Relaxed structures from a DFT study of the ligand transfer F* + SOCl2 → Cl* + SOFCl, which hands Cl to a top Si atom (originally bonded to 3 O and 1 F) on α-cristobalite SiO2(101) with 4.9 F per nm²

They can include metastable forms and reference structures, such as a clean host or a free molecule. Learned potentials proposed many of the starting structures, and made any amorphous part.

A slab (Cl2F8H8O57SSi32), relaxed in r2SCAN+rVV10 with the first 40 atoms held:
108
Lattice="12.8567 0 0 -2.0524 12.6918 0 0 0 25" pbc="T T F"
H 7.08 2.814 6
H 3.353 5.987 6
H -0.375 9.16 6
H 8.755 12.333 6
H 1.73 0.184 6.474
H 10.859 3.357 6.474
H 7.132 6.53 6.474
H 3.405 9.703 6.474
O 5.86 1.102 7.332
O 2.133 4.275 7.332
O 11.262 7.448 7.332
O 7.535 10.621 7.332
Si 6.589 2.542 7.355
Si 2.862 5.715 7.355
Si -0.866 8.888 7.355
Si 8.264 12.061 7.355
Si 2.254 0.295 7.843
O 9.267 0.518 7.774
Si 11.383 3.467 7.843
O 5.539 3.691 7.774
Si 7.656 6.64 7.843
O 1.812 6.864 7.774
Si 3.929 9.813 7.843
O 10.941 10.037 7.774
O 0 2.816 7.898
O 9.129 5.989 7.898
O 5.402 9.162 7.898
O 1.675 12.335 7.898
Si 5.232 0.017 8.345
O 2.383 1.84 8.29
Si 1.505 3.19 8.345
O 11.512 5.013 8.29
Si 10.634 6.363 8.345
O 7.785 8.186 8.29
Si 6.907 9.536 8.345
O 4.058 11.358 8.29
O 7.806 2.577 8.414
O 4.078 5.75 8.414
O 0.351 8.923 8.414
O 9.481 12.096 8.414
Si 9.104 1.719 8.846
Si 5.376 4.892 8.844
Si 1.649 8.064 8.845
Si 10.779 11.238 8.844
O 10.408 2.674 8.866
O 6.681 5.846 8.865
O 2.953 9.02 8.865
O -0.775 12.194 8.865
O 5.262 0.652 9.832
O 1.532 3.813 9.836
O 10.663 6.993 9.833
O 6.937 10.164 9.834
O 8.907 1.124 10.331
O 5.173 4.297 10.328
O 1.448 7.471 10.331
O 10.581 10.643 10.328
Si 4.705 0.366 11.318
O 0.234 2.11 11.334
Si 0.979 3.544 11.328
O 9.379 5.271 11.313
Si 10.109 6.713 11.322
O 5.632 8.452 11.308
Si 6.378 9.885 11.321
O 1.906 11.625 11.292
O 3.66 1.521 11.742
O -0.06 4.706 11.737
O 9.052 7.858 11.733
O 5.335 11.043 11.731
Si 9.509 1.273 11.825
Si 5.79 4.452 11.815
Si 2.058 7.624 11.822
Si -1.671 10.787 11.822
O 10.98 0.612 11.901
O 7.26 3.79 11.878
O 3.526 6.959 11.892
O -0.199 10.13 11.892
O 9.657 2.826 12.243
O 5.932 6.005 12.231
O 2.207 9.18 12.231
O -1.524 12.342 12.238
Si 12.489 0.983 12.314
Si 8.766 4.162 12.306
Si 5.035 7.337 12.305
Si 1.31 10.512 12.293
O 5.913 0.397 12.386
O 2.197 3.581 12.386
O 11.323 6.758 12.383
O 7.587 9.915 12.387
O 8.52 0.501 12.832
Si 3.506 2.738 12.792
O 4.809 3.676 12.828
Si -0.229 5.912 12.799
O 1.071 6.858 12.835
Si 8.894 9.067 12.795
O 10.194 10.008 12.816
Si 5.169 12.245 12.797
F 1.363 11.104 13.75
F 12.543 1.531 13.788
F 8.795 4.734 13.769
F 5.077 7.906 13.768
F 3.305 2.163 14.239
F -0.436 5.322 14.234
F 8.697 8.483 14.234
F 4.962 11.657 14.233
Cl -1.371 10.962 15.746
S 1.674 0.136 15.804
O 0.934 0.99 16.691
Cl 1.349 12.224 16.809

A slab (Cl2F8H8O57SSi32), relaxed in r2SCAN+rVV10 with the first 40 atoms held:
108
Lattice="12.8567 0 0 -2.0524 12.6918 0 0 0 25" pbc="T T F"
H 7.08 2.814 6
H 3.353 5.987 6
H -0.375 9.16 6
H 8.755 12.333 6
H 1.73 0.184 6.474
H 10.859 3.357 6.474
H 7.132 6.53 6.474
H 3.405 9.703 6.474
O 5.86 1.102 7.332
O 2.133 4.275 7.332
O 11.262 7.448 7.332
O 7.535 10.621 7.332
Si 6.589 2.542 7.355
Si 2.862 5.715 7.355
Si -0.866 8.888 7.355
Si 8.264 12.061 7.355
Si 2.254 0.295 7.843
O 9.267 0.518 7.774
Si 11.383 3.467 7.843
O 5.539 3.691 7.774
Si 7.656 6.64 7.843
O 1.812 6.864 7.774
Si 3.929 9.813 7.843
O 10.941 10.037 7.774
O 0 2.816 7.898
O 9.129 5.989 7.898
O 5.402 9.162 7.898
O 1.675 12.335 7.898
Si 5.232 0.017 8.345
O 2.383 1.84 8.29
Si 1.505 3.19 8.345
O 11.512 5.013 8.29
Si 10.634 6.363 8.345
O 7.785 8.186 8.29
Si 6.907 9.536 8.345
O 4.058 11.358 8.29
O 7.806 2.577 8.414
O 4.078 5.75 8.414
O 0.351 8.923 8.414
O 9.481 12.096 8.414
Si 9.104 1.719 8.845
Si 5.377 4.892 8.844
Si 1.649 8.064 8.845
Si 10.778 11.237 8.844
O 10.408 2.674 8.865
O 6.681 5.847 8.865
O 2.953 9.02 8.865
O -0.775 12.192 8.865
O 5.253 0.639 9.839
O 1.536 3.823 9.831
O 10.663 6.988 9.835
O 6.946 10.167 9.831
O 8.905 1.125 10.33
O 5.179 4.297 10.328
O 1.451 7.467 10.329
O 10.572 10.642 10.328
Si 4.717 0.371 11.339
O 0.251 2.109 11.317
Si 0.982 3.548 11.32
O 9.374 5.284 11.336
Si 10.114 6.719 11.327
O 5.64 8.464 11.31
Si 6.387 9.897 11.319
O 1.91 11.635 11.345
O -0.066 4.702 11.731
O 9.071 7.878 11.735
O 5.345 11.057 11.72
Si 9.523 1.274 11.817
O 3.683 1.536 11.763
Si 5.795 4.462 11.815
Si 2.065 7.622 11.818
Si -1.666 10.792 11.814
O 10.995 0.618 11.875
O 7.259 3.789 11.887
O 3.536 6.962 11.885
O -0.199 10.124 11.869
O 9.663 2.828 12.237
O 5.949 6.018 12.218
O 2.206 9.176 12.231
O -1.513 12.347 12.227
Si 12.502 0.988 12.301
Si 8.766 4.159 12.315
Si 5.044 7.344 12.3
Si 1.302 10.503 12.314
O 5.938 0.405 12.392
O 2.197 3.593 12.379
O 11.333 6.763 12.384
O 7.599 9.93 12.384
O 8.55 0.494 12.831
Si 3.509 2.761 12.798
O 4.799 3.714 12.832
Si -0.222 5.909 12.794
O 1.084 6.846 12.832
Si 8.905 9.085 12.796
O 10.206 10.029 12.833
Si 5.192 12.249 12.801
F 12.537 1.549 13.77
F 8.795 4.71 13.787
F 5.083 7.903 13.768
F 1.305 11.041 13.789
F -0.429 5.32 14.231
F 8.699 8.497 14.234
F 5.017 11.63 14.227
F 3.297 2.215 14.256
Cl 6.776 2.236 15.272
O 4.838 0.11 15.653
S 5.277 1.253 16.403
Cl 6.505 0.565 17.944

A slab (Cl2F8H8O57SSi32), relaxed in r2SCAN+rVV10 with the first 40 atoms held:
108
Lattice="12.8567 0 0 -2.0524 12.6918 0 0 0 25" pbc="T T F"
H 7.08 2.814 6
H 3.353 5.987 6
H -0.375 9.16 6
H 8.755 12.333 6
H 1.73 0.184 6.474
H 10.859 3.357 6.474
H 7.132 6.53 6.474
H 3.405 9.703 6.474
O 5.86 1.102 7.332
O 2.133 4.275 7.332
O 11.262 7.448 7.332
O 7.535 10.621 7.332
Si 6.589 2.542 7.355
Si 2.862 5.715 7.355
Si -0.866 8.888 7.355
Si 8.264 12.061 7.355
Si 2.254 0.295 7.843
O 9.267 0.518 7.774
Si 11.383 3.467 7.843
O 5.539 3.691 7.774
Si 7.656 6.64 7.843
O 1.812 6.864 7.774
Si 3.929 9.813 7.843
O 10.941 10.037 7.774
O 0 2.816 7.898
O 9.129 5.989 7.898
O 5.402 9.162 7.898
O 1.675 12.335 7.898
Si 5.232 0.017 8.345
O 2.383 1.84 8.29
Si 1.505 3.19 8.345
O 11.512 5.013 8.29
Si 10.634 6.363 8.345
O 7.785 8.186 8.29
Si 6.907 9.536 8.345
O 4.058 11.358 8.29
O 7.806 2.577 8.414
O 4.078 5.75 8.414
O 0.351 8.923 8.414
O 9.481 12.096 8.414
Si 9.104 1.719 8.845
Si 5.377 4.892 8.846
Si 1.649 8.065 8.846
Si 10.778 11.237 8.845
O 10.408 2.674 8.866
O 6.681 5.847 8.865
O 2.953 9.02 8.865
O -0.774 12.192 8.866
O 5.26 0.646 9.834
O 1.531 3.82 9.832
O 10.668 6.994 9.832
O 6.938 10.167 9.833
O 8.901 1.124 10.33
O 5.182 4.296 10.331
O 1.445 7.473 10.332
O 10.575 10.643 10.33
Si 4.701 0.361 11.32
O 0.227 2.104 11.307
Si 0.973 3.537 11.319
O 9.373 5.276 11.306
Si 10.112 6.713 11.32
O 5.639 8.446 11.299
Si 6.379 9.881 11.319
O 1.909 11.616 11.304
O 3.649 1.509 11.739
O -0.069 4.695 11.735
O 9.064 7.868 11.731
O 5.334 11.039 11.733
Si 9.507 1.274 11.822
Si 5.787 4.449 11.825
Si 2.054 7.623 11.823
Si -1.676 10.794 11.822
O 10.976 0.61 11.894
O 7.26 3.797 11.904
O 3.525 6.967 11.889
O -0.206 10.133 11.894
O 9.657 2.827 12.239
O 5.92 6.003 12.24
O 2.194 9.175 12.246
O -1.53 12.348 12.238
Si 12.485 0.99 12.305
Si 8.772 4.167 12.307
Si 5.033 7.341 12.307
Si 1.302 10.51 12.306
O 5.912 0.397 12.386
O 2.187 3.567 12.378
O 11.322 6.75 12.386
O 7.589 9.916 12.386
O 8.519 0.502 12.83
Si 3.494 2.726 12.789
O 4.806 3.652 12.821
Si -0.23 5.901 12.798
O 1.071 6.845 12.833
Si 8.897 9.071 12.795
O 10.194 10.021 12.832
Si 5.169 12.244 12.795
F 12.53 1.565 13.767
F 8.835 4.746 13.768
F 5.086 7.939 13.758
F 1.343 11.094 13.765
F 3.298 2.149 14.236
F -0.433 5.314 14.236
F 8.693 8.478 14.231
F 4.966 11.66 14.233
Cl 3.105 5.512 15.112
Cl 6.234 5.22 15.61
S 4.439 4.458 16.371
O 4.273 4.977 17.7
